Relaxed structures: P63/mmc Ti(0001) on P-31m CaSb2O6(10-12)

15 cells of Ti(0001) on 2 of CaSb2O6(10-12), with [25-70] along [10-1-1]; the film is strained by +0.9% and −3.1% in the plane and +0.6% along its normal. The learned potential PET-MAD placed the film on the substrate, for up to three pairs of terminations. DFT then relaxed up to 6 Å on each side of the interface, with the rest of the substrate held and the rest of the film rigid, and the same atoms of each slab alone.

The interface (Ca18O108Sb36Ti75), relaxed in r2SCAN+rVV10:
237
Lattice="0 10.3765 0 -10.5058 0 0 0 0 44.8" pbc="T T F"
O -10.041 4.649 7.014
O -4.788 4.649 7.014
O -5.711 1.276 7.181
O -0.458 1.276 7.181
Sb -10.195 2.856 7.785
Sb -4.943 2.856 7.785
O -6.903 6.506 7.79
O -1.65 6.506 7.79
Ca -5.318 9.666 8.205
Ca -0.066 9.666 8.205
O -9.572 7.487 8.341
O -4.319 7.487 8.341
O -8.515 2.406 8.392
O -3.262 2.406 8.392
Sb -5.308 5.731 8.628
Sb -0.055 5.731 8.628
O -5.926 3.854 9.164
O -0.673 3.854 9.164
O -7.265 9.002 9.201
O -2.012 9.002 9.201
Sb -7.906 7.085 9.38
Sb -2.653 7.085 9.38
O -8.887 5.382 9.679
O -3.634 5.382 9.679
O -9.566 0.024 10.106
O -4.313 0.024 10.106
Ca -7.867 3.29 10.305
Ca -2.614 3.29 10.305
O -6.239 6.444 10.289
O -0.987 6.444 10.289
O -6.901 1.064 10.668
O -1.648 1.064 10.668
Sb -7.89 9.729 10.962
Sb -2.637 9.729 10.962
O -8.596 7.878 11.105
O -3.343 7.878 11.105
O -9.808 2.525 11.501
O -4.555 2.525 11.501
Sb -5.262 0.677 11.729
Sb -0.009 0.677 11.729
O -6.225 9.319 11.981
O -0.972 9.319 11.981
O -6.9 4.025 12.303
O -1.647 4.025 12.303
Ca -5.269 7.164 12.377
Ca -0.016 7.164 12.377
O -8.846 0.017 12.598
O -3.593 0.017 12.598
O -9.54 5.055 12.871
O -4.287 5.055 12.871
Sb -5.253 3.338 13.174
Sb 0 3.338 13.174
O -5.947 1.484 13.402
O -0.694 1.484 13.402
O -7.185 6.522 13.676
O -1.933 6.522 13.676
Sb -7.879 4.668 13.904
Sb -2.626 4.668 13.904
O -8.846 2.952 14.207
O -3.593 2.952 14.207
O -9.54 7.99 14.481
O -4.287 7.99 14.481
Ca -7.879 0.809 14.633
Ca -2.626 0.809 14.633
O -6.219 4.005 14.785
O -0.966 4.005 14.785
O -6.913 9.044 15.059
O -1.66 9.044 15.059
Sb -7.879 7.327 15.362
Sb -2.626 7.327 15.362
O -8.573 5.473 15.59
O -3.32 5.473 15.59
O -9.812 0.135 15.863
O -4.559 0.135 15.863
Sb -5.253 8.657 16.091
Sb 0 8.657 16.091
O -6.219 6.94 16.394
O -0.966 6.94 16.394
O -6.913 1.602 16.668
O -1.66 1.602 16.668
Ca -5.253 4.798 16.82
Ca 0 4.798 16.82
O -8.846 7.994 16.972
O -3.593 7.994 16.972
O -9.54 2.656 17.246
O -4.287 2.656 17.246
Sb -5.253 0.939 17.549
Sb 0 0.939 17.549
O -5.947 9.462 17.777
O -0.694 9.462 17.777
O -7.185 4.123 18.051
O -1.933 4.123 18.051
Sb -7.879 2.269 18.278
Sb -2.626 2.269 18.278
O -8.846 0.552 18.582
O -3.593 0.552 18.582
O -9.54 5.591 18.855
O -4.287 5.591 18.855
Ca -7.879 8.787 19.008
Ca -2.626 8.787 19.008
O -6.219 1.606 19.16
O -0.966 1.606 19.16
O -6.913 6.645 19.433
O -1.66 6.645 19.433
Sb -7.879 4.928 19.737
Sb -2.626 4.928 19.737
O -8.573 3.074 19.964
O -3.32 3.074 19.964
O -9.812 8.112 20.238
O -4.559 8.112 20.238
Sb -5.253 6.258 20.466
Sb 0 6.258 20.466
O -6.219 4.541 20.769
O -0.966 4.541 20.769
O -6.964 9.659 21.084
O -1.694 9.655 21.076
Ca -0.015 2.44 21.345
O -8.859 5.575 21.342
O -3.612 5.564 21.343
Ca -5.231 2.456 21.354
O -4.305 0.26 21.636
O -9.544 0.291 21.674
Sb -5.294 8.938 21.875
Sb -0.025 8.949 21.884
O -6.005 7.091 22.08
O -0.76 7.111 22.066
O -7.128 1.739 22.696
O -1.934 1.697 22.673
Sb -2.669 10.232 22.731
Sb -7.886 10.272 22.755
O -3.646 8.475 22.956
O -8.924 8.555 23.026
Ca -2.581 6.307 23.26
Ca -7.885 6.375 23.311
O -4.258 3.252 23.538
O -9.477 3.205 23.588
O -6.24 9.417 23.558
O -1.006 9.452 23.551
O -1.652 4.28 23.832
O -6.818 4.434 23.973
O -9.843 6.08 24.274
O -3.447 0.392 24.415
O -8.642 0.515 24.432
Sb -2.67 2.43 24.409
Sb -7.798 2.538 24.433
O -4.523 6.275 24.488
Sb -10.501 4.432 24.857
Sb -5.116 4.511 24.973
Ca -4.681 8.529 25.169
Ca -10.004 9.291 25.255
Sb -7.61 7.703 26.524
Sb -1.475 6.989 26.592
O -8.794 4.953 27.407
O -2.409 0.172 27.515
O -10.195 10.012 27.538
O -4.668 8.72 27.582
O -6.948 1.828 27.688
O -9.642 2.671 27.703
O -1.818 3.538 27.663
O -6.227 4.157 27.684
Ti -0.079 4.396 27.811
O -4.139 5.897 27.751
O -4.087 1.732 27.859
Ti -7.919 3.47 28.286
Ti -2.251 1.898 28.424
Ti -4.155 10.264 28.523
Ti -2.854 4.859 28.637
Ti -9.077 8.842 28.632
Ti -1.357 9.479 28.562
Ti -9.921 1.144 28.673
Ti -5.342 2.755 28.677
Ti -3.602 7.499 28.719
Ti -5.676 5.533 28.831
Ti -8.516 6.22 28.766
Ti -6.282 8.312 28.754
Ti -7.171 0.617 29.001
Ti -0.849 6.736 29.074
Ti -1.027 0.794 30.919
Ti -2.993 9.079 30.917
Ti -4.398 4.201 30.974
Ti -7.299 4.883 30.989
Ti -10.02 5.49 31.01
Ti -7.938 7.715 31.014
Ti -0.158 8.441 31.007
Ti -5.739 9.802 31.013
Ti -8.75 0.027 31.063
Ti -3.741 1.508 31.095
Ti -6.504 2.257 31.13
Ti -9.319 2.772 31.085
Ti -1.623 3.559 31.055
Ti -2.489 6.265 31.117
Ti -5.143 7.065 31.094
Ti -7.104 0.586 33.35
Ti -9.905 1.278 33.35
Ti -2.201 1.97 33.35
Ti -5.002 2.662 33.35
Ti -7.804 3.353 33.35
Ti -0.1 4.045 33.35
Ti -2.901 4.737 33.35
Ti -5.703 5.429 33.35
Ti -8.504 6.12 33.35
Ti -0.8 6.812 33.35
Ti -3.602 7.504 33.35
Ti -6.403 8.196 33.35
Ti -9.205 8.887 33.35
Ti -1.5 9.579 33.35
Ti -4.302 10.271 33.35
Ti -8.656 0.1 35.722
Ti -0.952 0.792 35.722
Ti -3.753 1.484 35.722
Ti -6.555 2.175 35.722
Ti -9.356 2.867 35.722
Ti -1.652 3.559 35.722
Ti -4.454 4.251 35.722
Ti -7.255 4.943 35.722
Ti -10.057 5.634 35.722
Ti -2.353 6.326 35.722
Ti -5.154 7.018 35.722
Ti -7.956 7.71 35.722
Ti -0.251 8.402 35.722
Ti -3.053 9.093 35.722
Ti -5.854 9.785 35.722
Ti -7.082 0.584 37.907
Ti -9.884 1.276 37.907
Ti -2.18 1.968 37.907
Ti -4.981 2.659 37.907
Ti -7.783 3.351 37.907
Ti -0.079 4.043 37.907
Ti -2.88 4.735 37.907
Ti -5.682 5.427 37.907
Ti -8.483 6.118 37.907
Ti -0.779 6.81 37.907
Ti -3.58 7.502 37.907
Ti -6.382 8.194 37.907
Ti -9.184 8.885 37.907
Ti -1.479 9.577 37.907
Ti -4.281 10.269 37.907

The strained slab of P63/mmc Ti(0001) alone (Ti75), relaxed in r2SCAN+rVV10:
75
Lattice="0 10.3765 0 -10.5058 0 0 0 0 22.4" pbc="T T F"
Ti -8.551 0.226 6.662
Ti -0.849 0.92 6.668
Ti -3.65 1.609 6.664
Ti -6.453 2.299 6.665
Ti -9.252 2.994 6.668
Ti -1.547 3.686 6.663
Ti -4.349 4.377 6.666
Ti -7.151 5.07 6.663
Ti -9.952 5.76 6.666
Ti -2.247 6.452 6.664
Ti -5.049 7.143 6.664
Ti -7.849 7.836 6.666
Ti -0.147 8.528 6.664
Ti -2.948 9.219 6.666
Ti -5.75 9.912 6.665
Ti -2.416 0.425 8.828
Ti -5.214 1.118 8.827
Ti -8.018 1.806 8.828
Ti -0.313 2.503 8.828
Ti -3.113 3.192 8.825
Ti -5.917 3.884 8.825
Ti -8.715 4.577 8.827
Ti -1.014 5.267 8.827
Ti -3.814 5.96 8.826
Ti -6.615 6.65 8.827
Ti -9.417 7.344 8.826
Ti -1.712 8.034 8.826
Ti -4.516 8.725 8.826
Ti -7.317 9.419 8.827
Ti -10.117 10.11 8.825
Ti -8.568 0.225 11.201
Ti -0.864 0.917 11.201
Ti -3.665 1.609 11.201
Ti -6.467 2.3 11.201
Ti -9.268 2.992 11.201
Ti -1.564 3.684 11.201
Ti -4.366 4.376 11.201
Ti -7.167 5.068 11.201
Ti -9.969 5.759 11.201
Ti -2.265 6.451 11.201
Ti -5.066 7.143 11.201
Ti -7.868 7.835 11.201
Ti -0.164 8.526 11.201
Ti -2.965 9.218 11.201
Ti -5.767 9.91 11.201
Ti -2.416 0.431 13.573
Ti -5.218 1.123 13.573
Ti -8.019 1.814 13.573
Ti -0.315 2.506 13.573
Ti -3.117 3.198 13.573
Ti -5.918 3.89 13.573
Ti -8.72 4.582 13.573
Ti -1.016 5.273 13.573
Ti -3.817 5.965 13.573
Ti -6.619 6.657 13.573
Ti -9.42 7.349 13.573
Ti -1.716 8.04 13.573
Ti -4.518 8.732 13.573
Ti -7.319 9.424 13.573
Ti -10.121 10.116 13.573
Ti -8.547 0.223 15.758
Ti -0.843 0.915 15.758
Ti -3.644 1.607 15.758
Ti -6.446 2.298 15.758
Ti -9.247 2.99 15.758
Ti -1.543 3.682 15.758
Ti -4.345 4.374 15.758
Ti -7.146 5.065 15.758
Ti -9.948 5.757 15.758
Ti -2.244 6.449 15.758
Ti -5.045 7.141 15.758
Ti -7.847 7.832 15.758
Ti -0.142 8.524 15.758
Ti -2.944 9.216 15.758
Ti -5.745 9.908 15.758
